Relaxed surfaces of CBIn4Zr30Bi18 (P31m)

Miller indices refer to the conventional cell with roughly a = 8.8 Å, c = 18.1 Å. A slab's termination, or an adsorbate's site, needn't be the most stable one. Unless it was free, the lattice is the bulk crystal's, which may come from another functional.

A (0001) slab (1 B, 18 Bi, 1 C, 4 In and 30 Zr atoms), relaxed in r2SCAN with the first 27 atoms held:
54
Lattice="8.8354 0 0 -4.4177 7.6517 0 0 0 31.5287" pbc="T T F"
B 0 0 12.139
Zr 4.418 2.551 12.066
Zr 0 5.101 12.066
Zr 6.638 0 13.309
Zr 1.099 1.903 13.309
Zr -3.319 5.748 13.309
Bi 3.485 0 13.559
Bi -1.743 3.019 13.559
Bi 2.675 4.633 13.559
In 0 0 15.1
Zr 4.418 2.551 15.058
Zr 0 5.101 15.058
Zr 2.51 0 16.527
Bi 5.492 0 16.498
Zr -1.255 2.174 16.527
Bi 1.672 2.896 16.498
Bi -2.746 4.756 16.498
Zr 3.163 5.478 16.527
In 0 0 18.022
Zr 4.418 2.551 18.027
Zr 0 5.101 18.027
Bi 3.421 0 19.539
Zr 6.389 0 19.544
Zr 1.223 2.118 19.544
Bi -1.71 2.963 19.539
Bi 2.707 4.689 19.539
Zr -3.195 5.533 19.544
Bi 3.443 0 7.452
Bi -1.722 2.982 7.452
Bi 2.696 4.67 7.452
Zr 6.906 0 8.055
Zr 0.965 1.671 8.055
Zr -3.453 5.98 8.055
Zr 4.418 2.551 8.942
Zr 0 5.101 8.942
C 0 0 9.185
Bi 5.198 0 10.54
Bi 1.819 3.15 10.54
Bi -2.599 4.502 10.54
Zr 1.916 0 10.609
Zr -0.958 1.659 10.609
Zr 3.46 5.993 10.609
Zr 4.418 2.551 21.035
Zr 0 5.101 21.035
In 0 0 21.137
Zr 2.6 0 22.387
Zr -1.3 2.251 22.387
Zr 3.118 5.4 22.387
Bi 5.595 0 22.956
Bi 1.62 2.807 22.956
Bi -2.797 4.845 22.956
Zr 4.418 2.551 23.814
Zr 0 5.101 23.814
In 0 0 24.457

A (0001) slab (1 B, 18 Bi, 1 C, 4 In and 30 Zr atoms), relaxed in r2SCAN with the first 33 atoms held:
54
Lattice="8.8354 0 0 -4.4177 7.6517 0 0 0 33.0384" pbc="T T F"
Zr 1.896 0 12.075
Bi 5.225 0 12.062
Zr -0.948 1.642 12.075
Bi 1.805 3.127 12.062
Bi -2.612 4.525 12.062
Zr 3.47 6.01 12.075
B 0 0 13.648
Zr 4.418 2.551 13.575
Zr 0 5.101 13.575
Zr 6.638 0 14.819
Zr 1.099 1.903 14.819
Zr -3.319 5.748 14.819
Bi 3.485 0 15.069
Bi -1.743 3.019 15.069
Bi 2.675 4.633 15.069
In 0 0 16.61
Zr 4.418 2.551 16.567
Zr 0 5.101 16.567
Zr 2.51 0 18.037
Bi 5.492 0 18.008
Zr -1.255 2.174 18.037
Bi 1.672 2.896 18.008
Bi -2.746 4.756 18.008
Zr 3.163 5.478 18.037
In 0 0 19.531
Zr 4.418 2.551 19.537
Zr 0 5.101 19.537
Bi 3.421 0 21.049
Bi -1.71 2.963 21.049
Bi 2.707 4.689 21.049
Zr 6.389 0 21.054
Zr 1.223 2.118 21.054
Zr -3.195 5.533 21.054
Zr 4.418 2.551 7.816
Bi -1.693 3.042 8.718
Bi 2.63 4.664 8.718
Bi -0.936 7.597 8.718
Zr 6.873 0.013 9.531
Zr 0.992 1.693 9.531
Zr 5.388 5.946 9.531
Zr 0 5.101 10.474
C 0 0 10.65
Zr 4.418 2.551 10.58
Zr 0 5.101 22.514
In 0 0 22.576
Zr 4.418 2.551 22.663
Zr -1.148 2.217 23.873
Zr 3.072 5.549 23.873
Zr -1.924 7.538 23.873
Bi 5.448 0.099 24.354
Bi 1.779 2.884 24.354
Bi 6.025 4.669 24.354
Zr 0 5.101 25.269
In 0 0 25.84

A (10-10) slab (2 B, 36 Bi, 2 C, 8 In and 60 Zr atoms), relaxed in r2SCAN:
108
Lattice="8.8354 0 0 0 18.0384 0 0 0 28.906" pbc="T T F"
Bi 2.602 10.472 7.449
Bi 6.26 1.513 7.508
Bi 2.585 4.431 7.489
Bi 6.257 7.415 7.48
Bi 6.286 13.507 7.471
Bi 2.565 16.597 7.528
Zr 0.009 5.976 8.249
Zr 0.007 0.02 8.31
Zr 0.017 2.986 8.283
Zr 3.047 7.475 8.316
Zr 0.014 8.97 8.258
Zr 0.036 12.011 8.278
Zr 3.023 13.465 8.275
Zr 8.833 15.012 8.258
Zr 5.89 10.48 8.36
Zr 5.466 4.168 8.813
Zr 5.337 17.047 9.002
Zr 3.409 1.554 9.11
In 4.438 9.006 10.427
In 4.441 11.996 10.412
In 4.402 6.138 10.519
In 4.408 14.822 10.465
Zr 2.215 4.285 10.636
Zr 6.955 7.517 10.609
Zr 1.976 10.507 10.623
Zr 6.979 13.468 10.622
C 4.386 0.111 10.712
Zr 6.312 1.562 10.697
B 4.405 3.103 10.683
Bi 7.867 4.531 10.7
Bi 1.122 7.454 10.673
Bi 7.832 10.496 10.688
Bi 1.151 13.576 10.673
Bi 7.878 16.494 10.7
Zr 2.343 16.867 10.685
Bi 0.809 1.518 10.765
Zr 3.456 1.532 12.351
Zr 5.362 16.85 12.392
Zr 5.469 4.325 12.524
Zr 5.597 10.517 12.691
Zr 3.222 7.546 12.787
Zr 3.233 13.49 12.799
Zr 8.817 3.051 13.235
Zr 0.01 6.043 13.214
Zr 0.019 9.004 13.206
Zr 0.024 12.031 13.2
Zr 0.021 14.99 13.206
Zr 8.822 18.013 13.239
Bi 6.119 7.492 13.517
Bi 6.119 13.543 13.509
Bi 2.656 4.559 13.643
Bi 2.704 10.52 13.605
Bi 2.633 16.481 13.701
Bi 6.213 1.523 13.753
Bi 1.796 1.523 15.153
Bi 7.05 16.481 15.205
Bi 7.074 4.559 15.263
Bi 7.122 10.52 15.301
Bi 1.701 7.492 15.389
Bi 1.702 13.543 15.397
Zr 4.399 3.051 15.671
Zr 4.428 6.043 15.692
Zr 4.436 9.004 15.7
Zr 4.442 12.031 15.706
Zr 4.438 14.99 15.7
Zr 4.404 18.013 15.667
Zr 7.64 7.546 16.119
Zr 7.651 13.49 16.107
Zr 1.18 10.517 16.215
Zr 1.052 4.325 16.382
Zr 0.944 16.85 16.514
Zr 7.873 1.532 16.555
Bi 5.227 1.518 18.141
C 8.803 0.111 18.193
Zr 1.895 1.562 18.209
B 8.823 3.103 18.223
Bi 3.449 4.531 18.206
Bi 5.54 7.454 18.233
Bi 3.414 10.496 18.218
Bi 5.569 13.576 18.233
Bi 3.46 16.494 18.206
Zr 6.761 16.867 18.221
Zr 6.633 4.285 18.27
Zr 2.537 7.517 18.297
Zr 6.394 10.507 18.283
Zr 2.561 13.468 18.284
In 8.82 6.138 18.387
In 8.825 14.822 18.441
In 0.02 9.006 18.479
In 0.023 11.996 18.494
Zr 7.827 1.554 19.796
Zr 0.919 17.047 19.904
Zr 1.048 4.168 20.093
Zr 1.472 10.48 20.546
Zr 4.425 0.02 20.596
Zr 4.435 2.986 20.623
Zr 7.465 7.475 20.59
Zr 4.431 8.97 20.648
Zr 4.454 12.011 20.628
Zr 7.441 13.465 20.631
Zr 4.415 15.012 20.648
Zr 4.427 5.976 20.657
Bi 1.842 1.513 21.398
Bi 7.002 4.431 21.417
Bi 1.839 7.415 21.426
Bi 1.868 13.507 21.435
Bi 6.983 16.597 21.378
Bi 7.02 10.472 21.457

A (10-11) slab (2 B, 36 Bi, 2 C, 8 In and 60 Zr atoms), relaxed in r2SCAN with the first 48 atoms held:
108
Lattice="8.8354 0 0 4.4177 19.5942 0 0 0 29.8356" pbc="T T F"
Bi 7.903 1.176 11.765
Zr 7.887 17.373 12.108
Zr 5.641 7.513 12.152
Bi 7.069 13.998 12.215
Zr 8.835 9.074 12.345
Zr 4.418 15.596 12.341
In 4.418 2.595 12.367
Bi 6.08 10.613 12.641
Bi 1.074 3.882 12.913
Zr 6.928 3.909 12.924
Zr 3.15 10.302 13.251
Zr 5.517 0.203 13.42
In 4.418 5.284 13.508
Zr 8.835 11.811 13.506
Bi 10.641 16.781 13.47
Zr 4.418 18.399 13.53
Bi 11.487 13.399 13.627
Zr 1.972 6.686 14.102
Bi 7.839 6.681 14.101
Bi 7.093 19.592 14.544
Zr 8.835 1.56 14.699
In 4.418 8.077 14.693
Zr 8.835 14.6 14.689
Bi 6.223 16.235 14.756
Zr 3.163 3.06 14.926
Zr 5.422 13.25 14.997
Zr 6.954 9.444 15.273
Bi 9.929 9.489 15.291
Bi 6.09 2.751 15.579
In 4.418 10.703 15.806
Zr 8.835 4.294 15.858
Zr 8.835 17.403 15.878
Bi 11.51 18.961 16.031
Zr 5.641 5.859 16.053
Zr 12.305 15.668 16.129
Bi 7.95 12.204 16.443
Zr 11.244 12.571 16.599
Bi 2.707 5.524 16.828
Zr 4.418 0.564 17.047
Zr 8.835 7.081 17.041
Zr 5.517 18.295 16.96
C 4.418 13.701 17.078
Bi 1.672 2.025 17.291
Zr 3.15 8.586 17.294
Zr 6.314 15.027 17.641
Bi 9.642 15.014 17.635
Bi 6.08 8.364 17.942
Zr 7.58 1.77 17.967
Bi 7.161 3.063 7.432
Bi 10.636 19.027 7.69
Zr 4.479 4.409 7.929
Bi 1.719 6.004 8.032
Zr 4.396 17.484 7.989
Zr 7.607 6.115 8.134
In 8.566 13.477 8.291
Zr 9.804 16.205 8.349
Bi 2.637 2.157 8.744
Zr 8.768 0.74 8.864
Zr 4.363 7.172 9.044
Zr 9.884 8.747 9.201
Bi 6.939 8.837 9.199
Bi 3.575 14.874 9.233
Zr 7.918 18.684 9.242
Zr 6.892 15.543 9.647
Zr 5.524 1.734 9.877
Zr 8.884 3.534 9.96
Zr 4.328 9.984 10.238
C 8.85 16.687 10.185
Zr 7.546 11.623 10.254
Bi 6.084 5.002 10.353
Bi 10.484 11.485 10.57
Bi 5.259 18 10.669
Zr 10.755 18.078 10.703
Zr 3.061 4.718 10.784
Zr 8.815 6.286 11.107
Zr 9.859 14.806 11.146
Zr 4.444 12.802 11.242
B 8.832 19.492 11.26
Bi 2.665 7.79 11.444
Zr 2.211 1.019 11.657
B 4.403 16.454 18.135
Zr 4.379 3.318 18.223
Zr 8.851 9.846 18.183
Zr 5.45 11.83 18.24
Bi 7.131 4.826 18.369
Zr 11.184 17.507 18.64
Bi 7.951 17.833 18.895
Zr 3.466 14.347 19.038
Zr 1.162 4.59 19.26
Zr 4.408 6.134 19.296
Zr 8.798 12.64 19.345
Bi 2.664 11.216 19.494
Zr 2.307 0.83 19.79
Bi 10.456 7.732 19.78
Bi 5.528 0.961 20.093
Zr 5.408 16.78 20.078
In 12.892 19.261 20.248
Zr 7.598 7.157 20.301
Zr 4.527 8.918 20.407
Zr 8.867 15.422 20.383
Bi 6.216 13.915 20.582
Bi 7.136 10.414 20.703
In 8.696 2.388 20.988
Zr 6.178 4.064 21.003
Bi 3.108 3.24 21.246
Zr 2.627 5.991 21.841
In 8.706 5.08 22.334
Bi 5.415 6.737 22.325

A (10-12) slab (2 B, 36 Bi, 2 C, 8 In and 60 Zr atoms), relaxed in r2SCAN with the first 42 atoms held:
108
Lattice="8.8354 0 0 0 23.6554 0 0 0 27.6664" pbc="T T F"
Zr 0 0.256 12.043
Zr 0 8.133 12.035
In 4.418 4.215 12.057
Zr 4.418 12.093 12.05
B 0 16.121 12.123
Zr 4.418 19.997 12.066
Zr 7.887 13.859 12.357
Bi 2.652 9.613 12.624
Zr 5.641 1.692 12.694
Bi 1.672 21.319 12.735
Zr 6.638 17.014 12.88
Zr 6.954 5.348 13.017
Bi 1.093 5.385 13.048
Bi 3.485 17.204 13.042
Bi 2.707 1.143 13.335
Zr 7.58 20.874 13.304
Bi 1.805 12.888 13.481
In 4.418 6.39 13.901
Zr 5.422 9.063 13.887
Zr 0 2.566 14.002
Zr 0 10.443 13.995
Zr 4.418 14.416 14.021
In 0 18.379 14.039
Zr 4.418 22.262 13.988
Zr 1.099 15.782 14.332
Bi 6.223 11.984 14.547
Bi 7.125 0.026 14.651
Zr 3.15 3.927 14.692
Bi 5.492 19.446 14.943
Bi 7.95 7.634 14.957
Zr 2.51 19.468 14.962
Bi 6.08 3.522 15.244
Zr 2.408 7.938 15.214
Bi 7.093 15.252 15.344
Zr 1.223 23.139 15.298
Zr 3.47 11.034 15.688
Zr 4.418 0.916 15.947
Zr 0 4.833 15.925
In 0 20.607 15.929
C 4.418 8.874 16.009
Zr 0 12.765 15.965
Zr 4.418 16.697 15.956
Bi 7.186 6.138 7.473
In 8.567 11.26 7.607
Zr 8.676 3.634 8.384
Zr 0.949 13.866 8.413
Zr 4.471 15.204 8.436
Zr 4.469 7.261 8.472
Bi 2.648 4.86 8.637
Bi 1.841 16.736 8.636
Zr 7.524 8.902 8.926
Bi 3.567 12.352 8.873
Bi 0.967 0.679 8.996
Bi 1.617 8.681 9.155
In 4.186 1.922 9.341
Bi 2.756 20.248 9.442
Zr 6.86 1.029 9.501
Zr 6.894 12.871 9.46
Zr 5.746 4.49 9.596
Zr 7.899 15.963 9.976
Zr 0.037 5.92 10.168
Zr 4.433 9.752 10.154
Zr 4.397 17.656 10.158
Zr 0.103 21.603 10.208
C 0.018 13.781 10.317
Bi 7.08 19.082 10.463
Zr 1.036 11.691 10.672
Zr 3.147 23.168 10.76
Bi 6.067 7.288 10.989
Zr 1.98 3.051 11.073
Bi 7.866 3.159 11.219
Zr 3.077 6.756 11.226
Zr 1.929 14.935 11.223
Bi 5.251 14.874 11.166
Bi 6.034 22.493 11.182
Bi 7.084 10.621 11.448
Zr 1.09 18.264 11.37
Zr 5.442 6.733 16.548
Bi 2.697 14.196 16.464
Zr 7.598 18.017 16.638
Bi 1.61 2.351 16.785
Zr 6.394 9.929 16.825
Bi 3.533 21.668 16.847
Bi 0.844 10.012 16.902
Zr 6.481 21.791 16.937
Zr 7.568 1.762 17.202
Zr 5.509 13.293 17.374
Bi 2.644 5.799 17.586
Zr 4.498 3.292 17.749
Zr 8.775 7.19 17.84
B 4.476 11.186 17.843
Zr 0.138 15.173 17.768
Zr 4.608 18.92 17.759
Bi 1.72 17.791 17.869
Zr 3.525 8.943 18.053
Zr 1.259 20.691 18.337
Zr 2.428 0.179 18.463
Bi 7.116 4.666 18.495
Zr 2.38 12.153 18.565
Bi 6.15 16.383 18.751
In 8.497 23.04 18.777
Bi 5.388 0.596 18.936
Zr 3.387 15.569 18.917
Bi 8.094 12.744 19.174
Bi 6.166 8.022 19.373
Zr 8.591 9.754 19.558
Zr 5.703 10.977 19.702
In 4.239 13.339 20.563
